Relaxed structures from a DFT study of interstitial F in amorphous In-Ga-Zn oxide (In:Ga:Zn = 1:3:6)

They can include metastable forms and reference structures, such as a clean host or a free molecule. Learned potentials proposed many of the starting structures, and made any amorphous part.

A periodic cell (FGa21In7O84Zn42, charge -1), relaxed in r2SCAN:
155
Lattice="12.4841 0 0 0 12.4841 0 0 0 12.4841" pbc="T T T"
Ga 3.609 7.494 0.089
Zn 1.15 5.161 0.155
Zn 6.175 4.674 0.444
O 0.44 10.839 0.354
Zn 11.343 3.757 0.533
O 9.676 2.757 0.797
Zn 2.26 11.479 0.779
O 1.545 0.806 1.111
O 2.52 6.158 1.056
O 11.184 0.481 1.185
O 8.081 0.254 1.252
In 10.716 6.981 1.326
O 9.129 5.607 1.36
O 0.24 8.153 1.409
O 4.757 1.275 1.477
O 0.626 3.812 1.533
O 6.123 10.314 1.49
Zn 6.615 1.779 1.559
Zn 3.849 3.046 1.652
O 4.49 7.657 1.695
Ga 9.613 1.217 1.825
O 5.202 4.448 2.056
O 10.201 8.81 2.208
Ga 0.213 0.358 2.302
Zn 1.214 6.791 2.413
Ga 5.668 8.809 2.438
Zn 3.998 5.939 2.587
O 2.781 11.239 2.622
Zn 7.373 11.372 2.6
Zn 8.836 4.288 2.701
O 7.236 7.998 2.847
Zn 4.219 12.405 2.783
O 7.579 2.673 2.96
O 11.85 6.5 3.141
In 12.111 9.243 3.083
Ga 1.177 3.269 3.181
O 3.009 3.207 3.421
Ga 8.809 8.828 3.371
O 12.129 11.372 3.361
O 6.027 12.358 3.49
O 9.726 0.86 3.643
O 0.33 1.686 3.579
O 10.544 3.757 3.561
Zn 6.187 4.029 3.796
O 2.562 6.627 3.832
O 8.634 10.608 3.792
O 4.919 9.287 4.035
Ga 11.521 5.117 4.246
F 5.216 5.982 4.248
Zn 1.736 11.157 4.17
O 7.843 4.956 4.347
O 1.456 9.185 4.331
Zn 10.319 11.457 4.33
Zn 11.09 2.112 4.386
Zn 7.165 6.742 4.374
Zn 3.223 8.443 4.414
Zn 8.147 1.707 4.516
O 0.744 4.434 4.634
O 8.908 7.644 4.774
O 3.86 0.733 4.879
Ga 3.688 2.597 5.049
O 11.338 8.98 5.03
Ga 5.519 12.48 5.214
Ga 1.869 5.825 5.349
O 5.432 3.11 5.362
Ga 10.444 7.547 5.695
O 7.116 0.671 5.906
O 10.719 5.655 5.864
In 5.828 9.206 5.892
O 1.351 11.69 5.893
Zn 8.838 4.8 5.987
O 8.69 2.836 6.139
Zn 0.554 8.886 6.061
O 11.363 1.73 6.222
O 6.51 7.21 6.227
O 0.688 6.89 6.292
O 3.931 8.218 6.335
O 10.263 11.404 6.311
O 2.436 2.46 6.418
O 3.27 5.221 6.355
O 5.08 11.12 6.376
Zn 2.573 0.423 6.591
Zn 6.739 2.537 6.707
Zn 4.775 6.38 6.696
Zn 12.144 11.965 6.766
O 7.588 9.714 6.941
Zn 0.518 2.384 6.962
In 8.216 11.704 7.024
Ga 9.932 2.098 7.324
Zn 12.097 5.798 7.457
O 10.039 7.948 7.459
Zn 10.369 9.833 7.61
O 12.344 9.909 7.63
Zn 2.685 4.019 7.704
In 7.988 7.573 7.668
O 8.445 5.451 7.837
O 0.708 4.116 7.901
Zn 3.27 8.825 7.943
O 3.851 0.503 8.053
O 0.548 0.7 8.062
O 9.137 0.71 8.192
Ga 4.959 11.526 8.199
O 6.719 2.755 8.577
O 10.509 3.217 8.647
O 5.317 6.037 8.599
O 6.72 11.859 8.666
Zn 5.688 4.251 8.841
O 1.786 8.072 8.822
O 4.285 10.035 9.017
Ga 9.521 4.707 9.101
O 3.765 3.474 9.226
Ga 0.558 9.4 9.236
O 11.197 5.691 9.252
O 9.449 10.47 9.299
Ga 3.694 1.623 9.51
O 7.288 8.268 9.494
Zn 7.42 10.178 9.526
Zn 6.906 1.135 9.649
Ga 0.913 0.072 9.724
Zn 10.021 12.406 9.675
In 12.37 3.914 9.805
O 1.537 10.821 9.888
Zn 2.171 6.906 10.256
In 5.748 7.168 10.352
O 5.135 1.093 10.491
O 2.157 1.202 10.48
O 11.935 8.729 10.575
O 11.719 12.464 10.552
O 1.48 5.146 10.658
Zn 3.202 10.076 10.685
Zn 11.304 6.813 10.825
O 8.522 1.052 10.945
O 9.053 4.357 10.853
Zn 9.933 9.329 10.895
Zn 3.342 4.39 10.983
O 3.92 6.28 11.111
O 6.975 10.975 11.338
O 12.268 2.859 11.504
O 2.313 8.482 11.621
O 4.953 8.727 11.611
O 6.708 5.949 11.703
O 9.745 7.593 11.745
Ga 8.562 2.817 11.757
Zn 8.567 6.043 12.022
O 9.842 10.993 12.02
Ga 8.299 12.001 12.043
Zn 4.285 0.951 12.149
O 3.891 11.341 12.116
Zn 1.43 2.156 12.223
Zn 0.565 9.024 12.239
O 3.25 3.003 12.306
Ga 5.506 10.354 12.262
Ga 11.504 11.801 12.258
O 11.739 5.695 12.416
O 6.89 2.938 12.473

A periodic cell (FGa21In7O84Zn42, charge -1), relaxed in HSE06:
155
Lattice="12.4841 0 0 0 12.4841 0 0 0 12.4841" pbc="T T T"
Ga 3.611 7.497 0.084
Zn 1.15 5.16 0.157
O 0.438 10.838 0.34
Zn 6.183 4.672 0.446
Zn 11.349 3.76 0.53
O 9.687 2.738 0.783
Zn 2.252 11.468 0.798
O 1.528 0.796 1.1
O 2.519 6.166 1.051
O 8.082 0.259 1.243
O 11.18 0.463 1.192
In 10.732 6.969 1.33
O 9.154 5.598 1.363
O 0.248 8.165 1.424
O 4.763 1.283 1.474
O 0.627 3.812 1.536
O 6.124 10.299 1.482
Zn 6.623 1.791 1.551
Zn 3.851 3.05 1.644
O 4.475 7.677 1.692
Ga 9.615 1.21 1.818
O 5.197 4.451 2.053
O 10.213 8.786 2.201
Ga 0.209 0.35 2.299
Zn 1.23 6.806 2.42
Ga 5.669 8.805 2.438
Zn 4.005 5.954 2.577
O 2.772 11.265 2.638
Zn 7.363 11.373 2.584
Zn 8.842 4.3 2.724
O 7.234 7.988 2.821
Zn 4.21 12.434 2.797
O 7.573 2.683 2.963
O 11.862 6.493 3.131
In 12.104 9.233 3.089
Ga 1.178 3.261 3.176
Ga 8.804 8.82 3.333
O 3.003 3.183 3.419
O 12.131 11.358 3.353
O 6.021 12.337 3.493
O 9.727 0.868 3.634
O 0.328 1.681 3.564
O 10.549 3.767 3.575
O 8.647 10.598 3.742
Zn 6.186 4.035 3.803
O 2.574 6.626 3.84
O 4.94 9.268 4.046
Ga 11.536 5.123 4.243
F 5.225 5.992 4.237
Zn 1.713 11.135 4.177
O 1.455 9.171 4.334
Zn 10.305 11.457 4.322
Zn 11.098 2.112 4.38
O 7.84 4.965 4.354
Zn 7.162 6.752 4.374
Zn 3.232 8.44 4.431
Zn 8.156 1.715 4.512
O 0.754 4.437 4.621
O 8.898 7.658 4.747
O 3.882 0.736 4.886
Ga 3.691 2.593 5.045
O 11.341 8.951 5.024
Ga 5.533 12.471 5.213
Ga 1.885 5.813 5.346
O 5.428 3.108 5.363
Ga 10.411 7.548 5.686
O 10.72 5.666 5.85
O 7.127 0.66 5.899
In 5.834 9.214 5.9
O 1.365 11.691 5.902
Zn 8.841 4.796 5.99
O 8.686 2.834 6.145
Zn 0.543 8.838 6.058
O 11.357 1.756 6.218
O 6.514 7.229 6.233
O 0.706 6.861 6.301
O 10.258 11.395 6.304
O 2.434 2.456 6.407
O 3.277 5.227 6.368
O 3.945 8.237 6.355
O 5.087 11.124 6.381
Zn 2.598 0.424 6.574
Zn 6.74 2.524 6.704
Zn 4.774 6.402 6.728
Zn 12.159 11.924 6.778
O 7.583 9.736 6.942
Zn 0.517 2.359 6.981
In 8.222 11.713 7.032
Ga 9.937 2.103 7.324
Zn 12.091 5.768 7.441
O 10.002 7.948 7.441
Zn 10.356 9.824 7.607
O 12.333 9.883 7.63
Zn 2.674 4.011 7.693
In 7.97 7.567 7.681
O 8.454 5.458 7.839
O 0.702 4.097 7.913
Zn 3.281 8.859 7.957
O 3.855 0.508 8.058
O 0.517 0.685 8.073
O 9.161 0.703 8.182
Ga 4.967 11.541 8.199
O 6.696 2.75 8.571
O 10.504 3.226 8.643
O 5.34 6.041 8.617
O 6.723 11.87 8.667
O 1.801 8.088 8.823
Zn 5.663 4.242 8.851
O 4.285 10.068 9.029
Ga 9.519 4.708 9.103
O 3.752 3.471 9.225
Ga 0.558 9.394 9.235
O 11.193 5.689 9.25
O 9.449 10.466 9.303
Ga 3.687 1.623 9.514
O 7.265 8.271 9.484
Zn 7.421 10.182 9.525
Ga 0.901 0.072 9.729
Zn 6.888 1.143 9.66
Zn 10.019 12.4 9.681
In 12.366 3.935 9.808
O 1.522 10.822 9.878
Zn 2.184 6.92 10.257
In 5.758 7.163 10.369
O 5.12 1.105 10.501
O 2.152 1.195 10.473
O 11.944 8.723 10.575
O 11.716 12.474 10.564
O 1.473 5.164 10.653
Zn 3.189 10.095 10.687
O 9.043 4.357 10.848
Zn 11.3 6.813 10.825
O 8.512 1.054 10.946
Zn 9.943 9.333 10.908
Zn 3.319 4.395 10.973
O 3.926 6.282 11.111
O 6.973 10.976 11.343
O 12.277 2.883 11.493
O 2.32 8.49 11.623
O 4.959 8.72 11.609
O 6.712 5.971 11.728
O 9.75 7.594 11.746
Ga 8.569 2.818 11.756
Zn 8.573 6.05 12.037
O 9.839 11.005 12.016
Ga 8.294 12.004 12.038
O 3.892 11.332 12.128
Zn 4.273 0.933 12.156
Zn 1.426 2.15 12.217
Zn 0.569 9.019 12.246
O 3.233 3.016 12.305
Ga 5.506 10.342 12.26
Ga 11.503 11.8 12.26
O 11.744 5.705 12.419
O 6.901 2.946 12.467
